Relaxed surfaces of C6TaTi5 (C2/m)

Miller indices refer to the conventional cell with roughly a = 5.3 Å, b = 9.2 Å, c = 5.3 Å, beta = 109.5°. A slab's termination, or an adsorbate's site, needn't be the most stable one. Unless it was free, the lattice is the bulk crystal's, which may come from another functional.

A (10-1) slab (30 C, 5 Ta and 25 Ti atoms), relaxed in r2SCAN:
60
Lattice="6.1557 0 0 0 9.233 0 0 0 23.6208" pbc="T T F"
C 0.002 0 7.439
C 3.077 0 7.441
C 3.083 3.074 7.43
C 6.152 3.073 7.432
C 3.083 6.159 7.43
C 6.152 6.16 7.432
Ti 4.624 1.54 7.549
Ti 4.624 7.693 7.549
Ti 1.532 1.534 7.551
Ta 1.54 4.616 7.567
Ti 4.617 4.616 7.561
Ti 1.532 7.699 7.551
C 1.532 1.545 9.624
C 4.625 1.547 9.621
C 1.541 4.616 9.616
C 4.616 4.616 9.617
C 1.532 7.688 9.624
C 4.625 7.686 9.621
Ti 0.001 0 9.663
Ta 3.078 0 9.66
Ti 3.083 3.072 9.669
Ti 6.152 3.061 9.67
Ti 3.083 6.161 9.669
Ti 6.152 6.172 9.67
C 3.081 0 11.822
C 6.154 0 11.799
Ti 1.54 1.546 11.81
Ti 4.618 1.533 11.81
C 0.01 3.071 11.81
C 3.07 3.071 11.811
Ti 1.54 4.616 11.81
Ta 4.618 4.616 11.81
C 0.01 6.162 11.81
C 3.07 6.162 11.811
Ti 1.54 7.687 11.81
Ti 4.618 7.7 11.81
Ta 0.002 0 13.961
Ti 3.078 0 13.958
C 1.548 1.545 13.997
C 4.61 1.547 14
Ti 3.083 3.061 13.951
Ti 6.152 3.072 13.951
C 1.538 4.616 14.005
C 4.619 4.616 14.004
Ti 3.083 6.172 13.951
Ti 6.152 6.161 13.951
C 1.548 7.688 13.997
C 4.61 7.686 14
Ti 1.548 1.534 16.07
Ti 4.611 1.54 16.071
Ta 1.54 4.616 16.054
Ti 4.619 4.616 16.06
Ti 1.548 7.699 16.07
Ti 4.611 7.693 16.071
C 0.003 0 16.179
C 3.078 0 16.182
C 3.083 3.073 16.189
C 6.153 3.074 16.19
C 3.083 6.16 16.189
C 6.153 6.159 16.19

A (131) slab (30 C, 5 Ta and 25 Ti atoms), relaxed in r2SCAN:
60
Lattice="6.8819 0 0 2.7523 8.259 0 0 0 23.6247" pbc="T T F"
C 0.003 0.001 7.446
C 2.753 1.377 7.45
C 5.503 2.747 7.433
C 1.383 4.126 7.436
C 4.123 5.507 7.435
C 6.882 6.889 7.428
Ti 4.808 0.692 7.552
Ti 0.696 2.065 7.558
Ti 3.435 3.434 7.56
Ta 6.191 4.818 7.565
Ti 2.067 6.191 7.555
Ti 4.824 7.578 7.554
C 4.807 0.692 9.624
C 0.69 2.073 9.628
C 3.438 3.44 9.618
C 6.192 4.818 9.616
C 2.065 6.185 9.624
C 4.828 7.569 9.627
Ta 0.002 0.002 9.662
Ti 2.759 1.374 9.66
Ti 5.504 2.745 9.67
Ti 1.383 4.125 9.671
Ti 4.121 5.509 9.67
Ti 6.876 6.893 9.676
C 0 0.001 11.826
Ti 4.818 0.688 11.816
C 2.75 1.367 11.815
Ti 7.564 2.066 11.821
C 5.517 2.75 11.812
Ta 3.441 3.441 11.812
C 8.247 4.132 11.813
Ti 6.2 4.816 11.804
C 4.131 5.515 11.81
Ti 2.064 6.194 11.809
C 6.881 6.881 11.798
Ti 4.817 7.57 11.812
Ti 2.758 8.248 13.949
C 4.817 0.697 14.001
Ti 2.761 1.373 13.954
C 0.689 2.064 14.008
Ti 5.499 2.757 13.954
C 3.444 3.442 14.007
Ti 8.26 4.137 13.955
C 6.191 4.809 13.997
Ti 4.123 5.508 13.965
C 2.075 6.19 14
Ta 6.88 6.88 13.963
C 4.806 7.572 13.998
Ti 4.814 0.691 16.069
Ta 0.691 2.064 16.06
Ti 3.447 3.448 16.065
Ti 6.186 4.817 16.066
Ti 2.074 6.19 16.073
Ti 4.81 7.563 16.071
C 2.759 1.375 16.19
C 5.499 2.756 16.189
C 1.379 4.134 16.192
C 4.129 5.505 16.175
C 6.879 6.881 16.179
C 2.752 8.252 16.196

A (131) slab (24 C, 4 Ta and 20 Ti atoms), relaxed in RPBE:
48
Lattice="6.9322 0 0 2.7724 8.3193 0 0 0 21.4978" pbc="T T F"
C 0.002 0.001 7.426
C 2.773 1.387 7.428
C 5.543 2.768 7.413
C 1.393 4.156 7.414
C 4.153 5.548 7.414
C 6.932 6.94 7.41
Ti 4.843 0.696 7.547
Ti 0.701 2.08 7.55
Ti 3.46 3.46 7.554
Ta 6.237 4.854 7.563
Ti 2.081 6.237 7.55
Ti 4.859 7.632 7.551
C 4.841 0.696 9.648
C 0.696 2.089 9.647
C 3.464 3.465 9.638
C 6.238 4.854 9.641
C 2.078 6.23 9.647
C 4.864 7.624 9.65
Ta 6.932 0.002 9.666
Ti 2.778 1.384 9.667
Ti 5.544 2.765 9.673
Ti 1.393 4.155 9.678
Ti 4.152 5.548 9.678
Ti 6.927 6.943 9.689
Ti 4.854 0.701 11.825
Ti 7.62 2.082 11.83
Ta 3.466 3.464 11.832
C 8.306 4.162 11.848
Ti 6.244 4.842 11.809
Ti 2.086 6.237 11.82
Ti 4.845 7.63 11.82
C 0.002 0.001 11.86
C 2.77 1.377 11.851
C 5.558 2.77 11.85
C 4.16 5.556 11.851
C 6.932 6.932 11.857
Ti 0.005 0.006 13.944
Ti 2.765 1.386 13.948
Ti 8.311 4.153 13.947
Ti 4.157 5.549 13.947
Ta 6.933 6.931 13.935
Ti 5.556 2.77 13.951
C 4.855 0.698 14.085
C 0.693 2.079 14.07
C 3.464 3.466 14.072
C 6.239 4.846 14.088
C 2.085 6.237 14.084
C 4.845 7.629 14.083

A (131) slab with N added as an adsorbate (24 C, 1 N, 4 Ta and 20 Ti atoms), relaxed in RPBE with the first 24 atoms held:
49
Lattice="6.9322 0 0 2.7724 8.3193 0 0 0 21.4978" pbc="T T F"
C 0.002 0.001 6.176
C 2.773 1.387 6.178
C 5.543 2.768 6.163
C 1.393 4.156 6.164
C 4.153 5.548 6.164
C 6.932 6.94 6.16
Ti 4.843 0.696 6.297
Ti 0.701 2.08 6.3
Ti 3.46 3.46 6.304
Ta 6.237 4.854 6.313
Ti 2.081 6.237 6.3
Ti 4.859 7.632 6.301
Ta 6.932 0.002 8.416
C 4.841 0.696 8.398
Ti 2.778 1.384 8.417
C 0.696 2.089 8.397
Ti 5.544 2.765 8.423
C 3.464 3.465 8.388
Ti 1.393 4.155 8.428
C 6.238 4.854 8.391
Ti 4.152 5.548 8.428
C 2.078 6.23 8.397
Ti 6.927 6.943 8.439
C 4.864 7.624 8.4
C 6.93 0.002 10.601
Ti 4.858 0.7 10.567
C 2.767 1.376 10.61
Ti 7.615 2.08 10.576
C 5.56 2.76 10.596
Ta 3.476 3.471 10.596
C 8.308 4.163 10.597
Ti 6.23 4.843 10.563
C 4.157 5.563 10.595
Ti 2.089 6.242 10.559
C 6.934 6.935 10.59
Ti 4.842 7.617 10.554
Ti 6.925 0.001 12.688
Ti 2.733 1.297 12.685
Ti 5.608 2.732 12.728
Ti 8.237 4.193 12.675
Ti 4.154 5.609 12.727
Ta 6.946 6.938 12.664
C 4.863 0.684 12.819
C 0.692 2.073 12.826
C 6.304 4.872 12.796
C 9.014 6.255 12.813
C 4.84 7.629 12.839
C 3.45 3.454 12.907
N 4.152 3.815 13.94

A (131) slab with N added as an adsorbate (24 C, 1 N, 4 Ta and 20 Ti atoms), relaxed in RPBE with the first 24 atoms held:
49
Lattice="6.9322 0 0 2.7724 8.3193 0 0 0 21.4978" pbc="T T F"
C 0.002 0.001 6.176
C 2.773 1.387 6.178
C 5.543 2.768 6.163
C 1.393 4.156 6.164
C 4.153 5.548 6.164
C 6.932 6.94 6.16
Ti 4.843 0.696 6.297
Ti 0.701 2.08 6.3
Ti 3.46 3.46 6.304
Ta 6.237 4.854 6.313
Ti 2.081 6.237 6.3
Ti 4.859 7.632 6.301
Ta 6.932 0.002 8.416
C 4.841 0.696 8.398
Ti 2.778 1.384 8.417
C 0.696 2.089 8.397
Ti 5.544 2.765 8.423
C 3.464 3.465 8.388
Ti 1.393 4.155 8.428
C 6.238 4.854 8.391
Ti 4.152 5.548 8.428
C 2.078 6.23 8.397
Ti 6.927 6.943 8.439
C 4.864 7.624 8.4
Ti 4.842 0.689 10.539
Ti 6.244 4.851 10.546
C 6.925 0.003 10.612
C 2.778 1.38 10.614
Ti 7.615 2.083 10.577
C 5.557 2.761 10.611
Ta 3.469 3.462 10.581
C 8.309 4.163 10.587
C 4.16 5.553 10.587
Ti 9.006 6.241 10.567
C 6.938 6.935 10.61
Ti 4.862 7.633 10.585
Ti 2.696 1.442 12.743
Ti 5.597 2.857 12.704
Ti 1.399 4.161 12.685
Ti 4.134 5.543 12.677
Ta 6.923 6.847 12.735
Ti 2.849 8.294 12.684
C 0.712 2.095 12.824
C 3.454 3.486 12.815
C 9.011 6.241 12.825
C 4.777 7.608 12.783
C 6.242 4.864 12.856
C 4.891 0.825 13.234
N 4.127 0.258 14.09

A (131) slab with N added as an adsorbate (24 C, 1 N, 4 Ta and 20 Ti atoms), relaxed in RPBE with the first 24 atoms held:
49
Lattice="6.9322 0 0 2.7724 8.3193 0 0 0 21.4978" pbc="T T F"
C 0.002 0.001 6.176
C 2.773 1.387 6.178
C 5.543 2.768 6.163
C 1.393 4.156 6.164
C 4.153 5.548 6.164
C 6.932 6.94 6.16
Ti 4.843 0.696 6.297
Ti 0.701 2.08 6.3
Ti 3.46 3.46 6.304
Ta 6.237 4.854 6.313
Ti 2.081 6.237 6.3
Ti 4.859 7.632 6.301
Ta 6.932 0.002 8.416
C 4.841 0.696 8.398
Ti 2.778 1.384 8.417
C 0.696 2.089 8.397
Ti 5.544 2.765 8.423
C 3.464 3.465 8.388
Ti 1.393 4.155 8.428
C 6.238 4.854 8.391
Ti 4.152 5.548 8.428
C 2.078 6.23 8.397
Ti 6.927 6.943 8.439
C 4.864 7.624 8.4
Ti 7.621 2.084 10.491
C 0.007 0.016 10.619
Ti 4.865 0.708 10.574
C 2.763 1.38 10.624
C 5.567 2.773 10.621
Ta 3.448 3.464 10.588
C 8.302 4.148 10.621
Ti 6.257 4.832 10.567
C 4.161 5.561 10.593
Ti 2.087 6.239 10.562
C 6.934 6.933 10.596
Ti 4.842 7.64 10.568
Ti 2.86 1.345 12.727
Ti 5.472 2.83 12.717
Ti 4.184 5.574 12.674
Ta 6.92 6.934 12.665
Ti 2.749 8.237 12.709
C 4.823 0.699 12.833
C 3.535 3.465 12.809
Ti 8.357 4.28 12.77
C 6.231 4.867 12.813
C 4.857 7.619 12.821
C 2.086 6.231 12.857
C 0.627 1.805 13.536
N 1.008 2.747 14.224

A (10-1) slab (24 C, 4 Ta and 20 Ti atoms), relaxed in RPBE:
48
Lattice="6.2007 0 0 0 9.3005 0 0 0 21.4939" pbc="T T F"
C 0.001 0 7.422
C 3.1 0 7.423
C 3.105 3.096 7.412
C 6.197 3.095 7.412
C 3.105 6.204 7.412
C 6.197 6.206 7.412
Ti 1.543 1.545 7.547
Ti 4.658 1.549 7.544
Ti 1.543 7.755 7.547
Ti 4.658 7.752 7.544
Ta 1.551 4.65 7.56
Ti 4.651 4.65 7.554
C 1.541 1.556 9.647
C 4.66 1.558 9.644
C 1.553 4.65 9.635
C 4.649 4.65 9.636
C 1.541 7.745 9.647
C 4.66 7.742 9.644
Ti 0.001 0 9.674
Ta 3.1 0 9.666
Ti 3.106 3.097 9.671
Ti 6.197 3.084 9.676
Ti 3.106 6.203 9.671
Ti 6.197 6.216 9.676
Ti 1.556 1.566 11.818
Ti 4.646 1.553 11.823
C 0.01 3.095 11.847
C 3.092 3.092 11.85
Ti 1.55 4.65 11.82
Ta 4.653 4.65 11.828
C 0.01 6.206 11.847
C 3.092 6.208 11.85
Ti 1.556 7.734 11.818
Ti 4.646 7.747 11.823
C 3.103 0 11.858
C 6.2 0 11.859
Ta 0.001 0 13.934
Ti 3.102 0 13.94
Ti 0.009 3.105 13.947
Ti 3.094 3.102 13.95
Ti 0.009 6.195 13.947
Ti 3.094 6.199 13.95
C 1.556 1.556 14.082
C 4.648 1.554 14.082
C 1.55 4.65 14.071
C 4.652 4.65 14.071
C 1.556 7.745 14.082
C 4.648 7.747 14.082

A (10-1) slab with N added as an adsorbate (24 C, 1 N, 4 Ta and 20 Ti atoms), relaxed in RPBE with the first 24 atoms held:
49
Lattice="6.2007 0 0 0 9.3005 0 0 0 21.4939" pbc="T T F"
C 0.001 0 6.172
C 3.1 0 6.173
C 3.105 3.096 6.162
C 6.197 3.095 6.162
C 3.105 6.204 6.162
C 6.197 6.206 6.162
Ti 1.543 1.545 6.297
Ti 4.658 1.549 6.294
Ta 1.551 4.65 6.31
Ti 4.651 4.65 6.304
Ti 1.543 7.755 6.297
Ti 4.658 7.752 6.294
Ti 0.001 0 8.424
Ta 3.1 0 8.416
C 1.541 1.556 8.397
C 4.66 1.558 8.394
Ti 3.106 3.097 8.421
Ti 6.197 3.084 8.426
C 1.553 4.65 8.385
C 4.649 4.65 8.386
Ti 3.106 6.203 8.421
Ti 6.197 6.216 8.426
C 1.541 7.745 8.397
C 4.66 7.742 8.394
Ti 1.561 4.65 10.525
C 0 0 10.6
C 3.102 0 10.6
Ti 4.643 1.548 10.551
Ti 1.558 1.565 10.562
C 0.014 3.094 10.595
C 3.085 3.091 10.604
Ta 4.646 4.65 10.6
C 0.014 6.206 10.595
C 3.085 6.209 10.604
Ti 1.558 7.735 10.562
Ti 4.643 7.753 10.551
Ta 0.006 0 12.673
Ti 3.092 0 12.676
Ti 3.139 3.016 12.741
Ti 6.151 3.042 12.681
Ti 3.14 6.285 12.741
Ti 6.151 6.258 12.681
C 1.56 1.542 12.822
C 4.737 4.65 12.785
C 1.56 7.759 12.822
C 4.65 1.552 12.856
C 4.65 7.749 12.856
C 1.5 4.65 13.125
N 2.423 4.65 14.004

A (10-1) slab with N added as an adsorbate (24 C, 1 N, 4 Ta and 20 Ti atoms), relaxed in RPBE with the first 24 atoms held:
49
Lattice="6.2007 0 0 0 9.3005 0 0 0 21.4939" pbc="T T F"
C 0.001 0 6.172
C 3.1 0 6.173
C 3.105 3.096 6.162
C 6.197 3.095 6.162
C 3.105 6.204 6.162
C 6.197 6.206 6.162
Ti 1.543 1.545 6.297
Ti 4.658 1.549 6.294
Ta 1.551 4.65 6.31
Ti 4.651 4.65 6.304
Ti 1.543 7.755 6.297
Ti 4.658 7.752 6.294
Ti 0.001 0 8.424
Ta 3.1 0 8.416
C 1.541 1.556 8.397
C 4.66 1.558 8.394
Ti 3.106 3.097 8.421
Ti 6.197 3.084 8.426
C 1.553 4.65 8.385
C 4.649 4.65 8.386
Ti 3.106 6.203 8.421
Ti 6.197 6.216 8.426
C 1.541 7.745 8.397
C 4.66 7.742 8.394
Ti 1.562 1.558 10.546
Ti 1.562 7.742 10.546
C 3.103 0 10.599
C 6.2 0 10.598
Ti 4.644 1.55 10.562
C 0.008 3.093 10.592
C 3.097 3.085 10.594
Ti 1.554 4.65 10.59
Ta 4.638 4.65 10.569
C 0.008 6.208 10.592
C 3.097 6.216 10.594
Ti 4.644 7.75 10.562
Ti 3.112 0 12.675
Ta 6.197 0 12.672
Ti 0.064 3.042 12.669
Ti 3.061 3.033 12.727
Ti 0.064 6.259 12.669
Ti 3.061 6.268 12.727
C 4.645 1.539 12.817
C 1.555 1.551 12.846
C 1.466 4.651 12.769
C 1.555 7.75 12.846
C 4.645 7.762 12.817
C 4.68 4.651 12.971
N 3.84 4.65 13.95

A (10-1) slab with N added as an adsorbate (24 C, 1 N, 4 Ta and 20 Ti atoms), relaxed in RPBE with the first 24 atoms held:
49
Lattice="6.2007 0 0 0 9.3005 0 0 0 21.4939" pbc="T T F"
C 0.001 0 6.172
C 3.1 0 6.173
C 3.105 3.096 6.162
C 6.197 3.095 6.162
C 3.105 6.204 6.162
C 6.197 6.206 6.162
Ti 1.543 1.545 6.297
Ti 4.658 1.549 6.294
Ta 1.551 4.65 6.31
Ti 4.651 4.65 6.304
Ti 1.543 7.755 6.297
Ti 4.658 7.752 6.294
Ti 0.001 0 8.424
Ta 3.1 0 8.416
C 1.541 1.556 8.397
C 4.66 1.558 8.394
Ti 3.106 3.097 8.421
Ti 6.197 3.084 8.426
C 1.553 4.65 8.385
C 4.649 4.65 8.386
Ti 3.106 6.203 8.421
Ti 6.197 6.216 8.426
C 1.541 7.745 8.397
C 4.66 7.742 8.394
Ti 1.552 1.569 10.547
Ti 1.546 4.644 10.545
Ti 4.667 7.753 10.546
C 3.109 0 10.606
C 6.194 0.006 10.604
Ti 4.65 1.552 10.566
C 0.01 3.094 10.588
C 3.091 3.092 10.593
Ta 4.651 4.65 10.571
C 0.003 6.206 10.603
C 3.097 6.208 10.594
Ti 1.55 7.735 10.593
Ti 3.055 0.049 12.672
Ta 0.037 0.074 12.721
Ti 3.098 3.1 12.689
Ti 6.198 3.108 12.682
Ti 0.044 6.117 12.738
Ti 3.036 6.138 12.68
C 1.555 1.551 12.841
C 4.654 1.557 12.831
C 1.545 4.642 12.848
C 4.654 4.629 12.811
C 1.625 7.748 12.772
C 4.579 7.693 13.143
N 5.503 7.773 14.039
